Relaxed structures: P42/mnm Ti2N(210) on P3121 IrGe4(0001)

2 cells of Ti2N(210) on 2 of IrGe4(0001), with [001] along [11-20]; the film is strained by +2.6% and −2.5% in the plane and +0.2% along its normal. The learned potential PET-MAD placed the film on the substrate, for up to three pairs of terminations. DFT then relaxed up to 6 Å on each side of the interface, with the rest of the substrate held and the rest of the film rigid, and the same atoms of each slab alone.

The interface (40 Ge, 10 Ir, 24 N and 48 Ti atoms), relaxed in r2SCAN+rVV10:
122
Lattice="6.2061 0 0 0 10.7492 0 0 0 40.32" pbc="T T F"
Ge 6.054 0.137 7.405
Ge 2.951 5.511 7.405
Ge 0.244 5.097 7.461
Ge 3.347 10.471 7.461
Ge 6.108 2.642 8.357
Ge 3.005 8.017 8.357
Ir 2.084 3.762 9.014
Ir 5.187 9.137 9.014
Ge 2.29 1.302 9.27
Ge 5.393 6.676 9.27
Ge 5.999 0.452 10.148
Ge 4.311 3.331 10.099
Ge 2.896 5.826 10.148
Ge 1.208 8.706 10.099
Ge 0.876 3.957 11.097
Ge 3.979 9.331 11.097
Ir 1.962 0.026 11.496
Ir 5.065 5.401 11.496
Ge 4.075 1.413 11.81
Ge 0.972 6.787 11.81
Ge 1.193 2.066 12.768
Ge 2.869 4.969 12.768
Ge 4.296 7.441 12.768
Ge 5.972 10.344 12.768
Ge 5.409 4.197 13.678
Ge 2.306 9.572 13.678
Ir 5.223 1.703 14.065
Ir 2.12 7.078 14.065
Ge 2.98 2.756 14.413
Ge 6.071 8.123 14.473
Ge 3.779 0.003 15.384
Ge 0.725 5.384 15.367
Ge 0.347 10.731 15.44
Ge 3.548 5.405 15.473
Ge 6.107 2.737 16.17
Ge 2.985 7.943 16.219
Ir 2.155 3.655 16.564
Ir 5.183 8.992 16.663
Ge 2.095 1.096 16.936
Ge 5.358 6.432 17.058
Ge 4.33 3.53 17.775
Ge 1.146 8.572 17.85
Ge 1.577 4.322 18.808
Ge 3.902 9.08 18.805
Ge 3.781 1.403 18.877
Ge 5.762 10.746 18.95
Ir 1.932 10.568 19.165
Ir 5.518 5.08 19.255
Ge 0.507 7.096 19.931
Ge 3.654 6.774 19.988
Ti 3.664 3.283 20.839
Ti 0.538 3.248 20.979
Ti 2.121 8.838 21.005
Ti 5.198 8.903 21.122
N 2.086 2.034 21.328
N 5.233 1.991 21.276
Ti 0.58 0.586 21.528
Ti 3.627 0.627 21.476
Ti 1.992 5.591 21.552
Ti 5.229 5.564 21.677
N 0.57 9.421 22.316
N 3.633 9.433 22.303
Ti 0.532 7.493 23.096
Ti 3.636 7.487 23.077
Ti 2.105 2.438 23.302
Ti 5.18 2.444 23.266
N 2.086 6.158 23.495
N 5.181 6.162 23.572
Ti 2.102 9.892 23.654
Ti 5.191 9.895 23.675
Ti 0.544 4.815 23.898
Ti 3.616 4.818 23.899
N 0.532 2.904 24.592
N 3.644 2.909 24.602
Ti 0.537 1.002 25.296
Ti 3.638 1.005 25.311
Ti 2.087 6.74 25.459
Ti 5.184 6.745 25.484
N 2.087 10.421 25.678
N 5.191 10.423 25.678
Ti 2.085 3.373 25.929
Ti 5.19 3.37 25.927
Ti 0.536 9.109 26.139
Ti 3.639 9.109 26.139
N 0.534 7.193 26.803
N 3.637 7.193 26.803
Ti 0.536 5.277 27.464
Ti 3.639 5.277 27.464
Ti 2.087 0.296 27.66
Ti 5.19 0.296 27.66
N 2.088 3.969 27.907
N 5.191 3.969 27.907
Ti 2.085 7.694 28.131
Ti 5.188 7.694 28.131
Ti 0.536 2.624 28.266
Ti 3.639 2.624 28.266
N 0.535 0.718 28.972
N 3.638 0.718 28.972
Ti 0.534 9.573 29.768
Ti 3.637 9.573 29.768
Ti 2.086 4.439 29.89
Ti 5.189 4.439 29.89
N 2.087 8.21 30.149
N 5.19 8.21 30.149
Ti 2.086 1.245 30.278
Ti 5.189 1.245 30.278
Ti 0.536 6.807 30.371
Ti 3.639 6.807 30.371
N 0.532 4.944 31.251
N 3.635 4.944 31.251
Ti 0.534 2.999 31.913
Ti 3.637 2.999 31.913
Ti 2.092 8.408 32.239
Ti 5.195 8.408 32.239
N 2.085 1.616 32.382
N 5.188 1.616 32.382
Ti 2.084 5.465 32.428
Ti 5.187 5.465 32.428
Ti 0.535 0.333 32.49
Ti 3.638 0.333 32.49
N 0.54 9.247 32.971
N 3.643 9.247 32.971

The strained slab of P42/mnm Ti2N(210) alone (24 N and 48 Ti atoms), relaxed in r2SCAN+rVV10:
72
Lattice="6.2061 0 0 0 10.7492 0 0 0 25.6" pbc="T T F"
Ti 0.484 3.348 6.821
Ti 3.587 3.348 6.821
N 2.035 2.05 6.908
N 5.138 2.05 6.908
Ti 2.035 8.896 6.909
Ti 5.138 8.896 6.909
Ti 0.484 0.646 7.343
Ti 3.587 0.646 7.343
Ti 2.035 5.826 7.266
Ti 5.138 5.826 7.266
N 0.484 9.446 8.078
N 3.587 9.446 8.078
Ti 0.484 7.532 8.887
Ti 3.587 7.533 8.887
Ti 2.035 2.39 9.016
Ti 5.138 2.39 9.016
N 2.035 6.155 9.241
N 5.138 6.155 9.241
Ti 2.035 9.927 9.432
Ti 5.138 9.927 9.432
Ti 0.484 4.809 9.55
Ti 3.587 4.809 9.55
N 0.484 2.917 10.341
N 3.587 2.917 10.341
Ti 0.484 1.018 11.06
Ti 3.587 1.018 11.06
Ti 2.035 6.702 11.217
Ti 5.138 6.702 11.217
N 2.035 10.424 11.436
N 5.138 10.424 11.436
Ti 2.036 3.398 11.652
Ti 5.139 3.398 11.652
Ti 0.484 9.099 11.884
Ti 3.587 9.099 11.884
N 0.482 7.184 12.548
N 3.585 7.184 12.548
Ti 0.484 5.267 13.208
Ti 3.587 5.267 13.208
Ti 2.035 0.286 13.405
Ti 5.138 0.286 13.405
N 2.036 3.959 13.651
N 5.139 3.959 13.651
Ti 2.034 7.684 13.876
Ti 5.137 7.684 13.876
Ti 0.484 2.614 14.011
Ti 3.588 2.614 14.011
N 0.483 0.709 14.717
N 3.586 0.709 14.717
Ti 0.483 9.563 15.512
Ti 3.586 9.563 15.512
Ti 2.034 4.43 15.635
Ti 5.138 4.43 15.635
N 2.035 8.201 15.894
N 5.138 8.201 15.894
Ti 2.034 1.236 16.023
Ti 5.137 1.236 16.023
Ti 0.485 6.798 16.116
Ti 3.588 6.798 16.116
N 0.481 4.934 16.996
N 3.584 4.934 16.996
Ti 0.482 2.989 17.657
Ti 3.586 2.989 17.657
Ti 2.04 8.399 17.983
Ti 5.143 8.399 17.983
N 2.033 1.607 18.127
N 5.136 1.607 18.127
Ti 0.483 0.323 18.234
Ti 3.586 0.323 18.234
Ti 2.032 5.455 18.172
Ti 5.135 5.455 18.172
N 0.489 9.237 18.715
N 3.592 9.237 18.715

The interface (40 Ge, 10 Ir, 24 N and 48 Ti atoms), relaxed in r2SCAN+rVV10:
122
Lattice="6.2061 0 0 0 10.7492 0 0 0 40.32" pbc="T T F"
Ge 0.053 0.194 7.331
Ge 3.156 5.569 7.331
Ge 6.143 2.762 8.039
Ge 3.04 8.137 8.039
Ir 2.139 3.742 8.684
Ir 5.242 9.116 8.684
Ge 2.071 1.224 8.844
Ge 5.174 6.599 8.844
Ge 4.305 3.334 9.791
Ge 1.202 8.709 9.791
Ge 5.918 0.524 9.862
Ge 2.816 5.899 9.862
Ge 0.871 3.933 10.73
Ge 3.974 9.308 10.73
Ir 1.958 0.016 11.165
Ir 5.061 5.39 11.165
Ge 4.027 1.428 11.497
Ge 0.923 6.803 11.497
Ge 1.18 2.057 12.445
Ge 2.849 4.946 12.418
Ge 4.283 7.432 12.445
Ge 5.952 10.321 12.418
Ge 5.409 4.197 13.347
Ge 2.306 9.572 13.347
Ir 5.223 1.703 13.735
Ir 2.12 7.078 13.735
Ge 2.97 2.788 14.121
Ge 6.073 8.163 14.121
Ge 0.72 5.376 15.004
Ge 3.591 5.384 14.998
Ge 0.455 10.74 15.046
Ge 3.825 10.745 15.019
Ge 6.075 2.518 15.97
Ge 2.897 7.943 16.003
Ir 2.112 3.667 16.29
Ir 5.187 9.058 16.341
Ge 2.343 1.199 16.715
Ge 5.369 6.553 16.657
Ge 4.273 3.313 17.645
Ge 2.785 5.75 17.571
Ge 6.08 0.369 17.771
Ge 1.109 8.75 17.755
Ge 0.862 4.123 18.393
Ge 3.905 9.376 18.431
Ir 4.964 5.363 18.882
Ir 2.075 0.208 19.05
Ge 4.353 1.383 19.3
Ge 0.837 6.699 19.292
Ge 3.488 7.195 19.653
Ge 1.661 2.542 20.156
Ti 3.33 4.55 21.006
Ti 4.743 9.597 20.967
Ti 0.131 4.523 21.072
Ti 1.633 9.636 21.129
N 0.109 8.377 21.378
N 3.213 8.395 21.436
Ti 3.299 1.244 21.637
Ti 6.174 1.262 21.554
Ti 4.881 6.943 21.793
Ti 1.707 6.959 21.771
N 1.731 5.002 22.335
N 4.804 4.978 22.386
Ti 1.682 3.079 23.061
Ti 4.792 3.098 23.172
Ti 0.13 8.807 23.381
Ti 3.245 8.789 23.393
N 0.136 1.751 23.541
N 3.221 1.76 23.579
Ti 0.162 5.455 23.747
Ti 3.241 5.454 23.743
Ti 1.67 0.426 23.909
Ti 4.789 0.434 23.941
N 1.686 9.275 24.684
N 4.791 9.282 24.681
Ti 4.793 7.348 25.347
Ti 1.692 7.346 25.357
Ti 0.136 2.34 25.513
Ti 3.233 2.344 25.522
N 0.136 6.022 25.74
N 3.243 6.019 25.741
Ti 0.138 9.729 25.996
Ti 3.235 9.726 25.996
Ti 1.688 4.704 26.2
Ti 4.791 4.704 26.2
N 1.686 2.789 26.864
N 4.789 2.789 26.864
Ti 1.688 0.872 27.525
Ti 4.791 0.872 27.525
Ti 0.136 6.64 27.721
Ti 3.239 6.64 27.721
N 0.137 10.313 27.968
N 3.24 10.313 27.968
Ti 0.134 3.289 28.192
Ti 3.237 3.289 28.192
Ti 1.688 8.969 28.327
Ti 4.791 8.969 28.327
N 1.687 7.063 29.033
N 4.79 7.063 29.033
Ti 1.687 5.169 29.829
Ti 4.79 5.169 29.829
Ti 0.135 0.035 29.951
Ti 3.238 0.035 29.951
N 0.136 3.806 30.21
N 3.239 3.806 30.21
Ti 0.135 7.59 30.339
Ti 3.238 7.59 30.339
Ti 1.688 2.403 30.432
Ti 4.792 2.403 30.432
N 1.684 0.539 31.312
N 4.787 0.539 31.312
Ti 1.686 9.344 31.974
Ti 4.789 9.344 31.974
Ti 0.141 4.004 32.3
Ti 3.244 4.004 32.3
N 0.134 7.961 32.443
N 3.237 7.961 32.443
Ti 0.133 1.06 32.489
Ti 3.236 1.06 32.489
Ti 1.687 6.678 32.551
Ti 4.79 6.678 32.551
N 1.692 4.842 33.032
N 4.795 4.842 33.032

The interface (40 Ge, 10 Ir, 24 N and 48 Ti atoms), relaxed in r2SCAN+rVV10:
122
Lattice="6.2061 0 0 0 10.7492 0 0 0 38.4" pbc="T T F"
Ge 0.053 0.194 6.63
Ge 3.156 5.569 6.63
Ge 6.143 2.762 7.338
Ge 3.04 8.137 7.338
Ir 2.139 3.742 7.983
Ir 5.242 9.116 7.983
Ge 2.071 1.224 8.143
Ge 5.174 6.599 8.143
Ge 4.305 3.334 9.091
Ge 1.202 8.709 9.091
Ge 5.918 0.524 9.162
Ge 2.816 5.899 9.162
Ge 0.871 3.933 10.029
Ge 3.974 9.308 10.029
Ir 1.958 0.016 10.464
Ir 5.061 5.39 10.464
Ge 4.027 1.428 10.796
Ge 0.923 6.803 10.796
Ge 1.18 2.057 11.745
Ge 2.849 4.946 11.717
Ge 4.283 7.432 11.745
Ge 5.952 10.321 11.717
Ge 5.409 4.197 12.647
Ge 2.306 9.572 12.647
Ir 5.223 1.703 13.034
Ir 2.12 7.078 13.034
Ge 2.97 2.788 13.421
Ge 6.073 8.163 13.421
Ge 0.726 5.362 14.305
Ge 3.597 5.378 14.29
Ge 0.458 10.735 14.334
Ge 3.826 10.738 14.304
Ge 6.053 2.526 15.27
Ge 2.897 7.916 15.319
Ir 2.119 3.651 15.605
Ir 5.173 9.052 15.637
Ge 2.328 1.175 15.97
Ge 5.395 6.541 15.962
Ge 2.816 5.714 16.866
Ge 5.997 0.424 17
Ge 4.276 3.317 16.976
Ge 1.069 8.728 17.064
Ge 0.884 3.997 17.727
Ge 3.858 9.461 17.696
Ir 5.033 5.351 18.194
Ir 1.948 0.239 18.272
Ge 4.265 1.402 18.647
Ge 0.959 6.563 18.627
Ge 3.579 7.098 19
Ge 1.839 2.414 19.572
Ti 1.995 9.192 19.973
Ti 5.149 9.323 19.969
Ti 3.575 4.445 20.331
Ti 0.424 4.465 20.373
N 0.407 8.132 20.639
N 3.631 8.142 20.737
Ti 0.4 0.876 21.033
Ti 3.477 0.893 21.055
Ti 1.976 6.825 21.155
Ti 5.159 6.812 21.151
N 1.966 10.321 21.601
N 5.061 10.375 21.585
N 2 4.892 21.68
N 5.078 4.857 21.692
Ti 1.974 3.001 22.387
Ti 5.073 3.021 22.485
Ti 0.446 8.988 22.529
Ti 3.546 8.974 22.542
N 0.424 1.716 22.892
N 3.518 1.717 22.914
Ti 0.434 5.324 23.09
Ti 3.532 5.321 23.089
Ti 1.969 0.447 23.436
Ti 5.08 0.457 23.433
N 1.983 9.237 24.012
N 5.093 9.244 23.997
Ti 1.986 7.314 24.576
Ti 5.084 7.317 24.57
Ti 0.431 2.372 24.847
Ti 3.522 2.373 24.854
N 0.429 6.025 25.033
N 3.534 6.022 25.034
Ti 0.428 9.684 25.32
Ti 3.531 9.684 25.32
Ti 1.981 4.704 25.517
Ti 5.084 4.704 25.517
N 1.979 2.789 26.182
N 5.082 2.789 26.182
Ti 1.981 0.872 26.842
Ti 5.084 0.872 26.842
Ti 0.429 6.64 27.038
Ti 3.532 6.64 27.038
N 0.429 10.309 27.274
N 3.532 10.309 27.274
Ti 0.427 3.286 27.492
Ti 3.531 3.286 27.492
Ti 1.981 8.966 27.645
Ti 5.084 8.966 27.645
N 1.98 7.06 28.355
N 5.083 7.06 28.355
Ti 1.982 5.169 29.191
Ti 5.085 5.169 29.191
Ti 0.428 0.015 29.282
Ti 3.531 0.015 29.282
N 0.429 3.802 29.469
N 3.532 3.802 29.469
Ti 0.428 7.603 29.653
Ti 3.531 7.603 29.653
Ti 1.982 2.412 29.76
Ti 5.085 2.412 29.76
N 1.977 0.536 30.643
N 5.08 0.536 30.643
Ti 1.98 9.317 31.316
Ti 5.083 9.317 31.316
Ti 0.431 4.003 31.495
Ti 3.534 4.003 31.495
Ti 0.426 1.109 31.812
Ti 3.529 1.109 31.812
Ti 1.981 6.588 31.825
Ti 5.084 6.588 31.825
N 0.426 7.894 31.762
N 3.529 7.894 31.762

The strained slab of P42/mnm Ti2N(210) alone (24 N and 48 Ti atoms), relaxed in r2SCAN+rVV10:
72
Lattice="6.2061 0 0 0 10.7492 0 0 0 25.6" pbc="T T F"
N 1.941 0.684 6.924
N 5.044 0.684 6.924
Ti 1.941 9.585 7.301
Ti 5.044 9.585 7.301
N 0.389 8.306 7.416
N 3.492 8.306 7.416
Ti 0.39 4.457 7.463
Ti 3.493 4.457 7.463
Ti 0.39 1.502 7.649
Ti 3.493 1.502 7.649
Ti 1.941 6.932 7.907
Ti 5.044 6.932 7.907
N 1.941 5.011 8.636
N 5.044 5.01 8.636
Ti 1.941 3.129 9.475
Ti 5.044 3.129 9.475
Ti 0.39 8.695 9.55
Ti 3.493 8.695 9.55
N 0.39 1.733 9.707
N 3.493 1.733 9.707
Ti 0.39 5.5 9.982
Ti 3.493 5.5 9.982
Ti 1.942 0.39 10.122
Ti 5.045 0.39 10.122
N 1.941 9.235 10.868
N 5.044 9.235 10.868
Ti 1.941 7.34 11.584
Ti 5.045 7.34 11.584
Ti 0.39 2.278 11.73
Ti 3.493 2.278 11.73
N 0.39 6 11.97
N 3.493 6 11.97
Ti 0.389 9.666 12.209
Ti 3.492 9.666 12.209
Ti 1.942 4.686 12.405
Ti 5.045 4.686 12.405
N 1.94 2.771 13.07
N 5.043 2.771 13.07
Ti 1.942 0.854 13.73
Ti 5.045 0.854 13.73
Ti 0.39 6.622 13.926
Ti 3.493 6.622 13.926
N 0.39 10.291 14.163
N 3.493 10.291 14.163
Ti 0.389 3.268 14.38
Ti 3.492 3.268 14.38
Ti 1.942 8.948 14.533
Ti 5.045 8.948 14.533
N 1.941 7.042 15.243
N 5.044 7.042 15.243
Ti 1.943 5.151 16.079
Ti 5.046 5.151 16.079
Ti 0.389 10.746 16.17
Ti 3.493 10.746 16.17
N 0.391 3.784 16.357
N 3.494 3.784 16.357
Ti 0.389 7.585 16.541
Ti 3.492 7.585 16.541
Ti 1.943 2.394 16.648
Ti 5.046 2.394 16.648
N 1.938 0.518 17.532
N 5.042 0.518 17.532
Ti 1.941 9.299 18.204
Ti 5.044 9.299 18.204
Ti 0.392 3.985 18.383
Ti 3.495 3.985 18.383
Ti 0.387 1.091 18.701
Ti 3.49 1.091 18.701
Ti 1.942 6.57 18.713
Ti 5.045 6.57 18.713
N 0.387 7.876 18.651
N 3.49 7.876 18.651
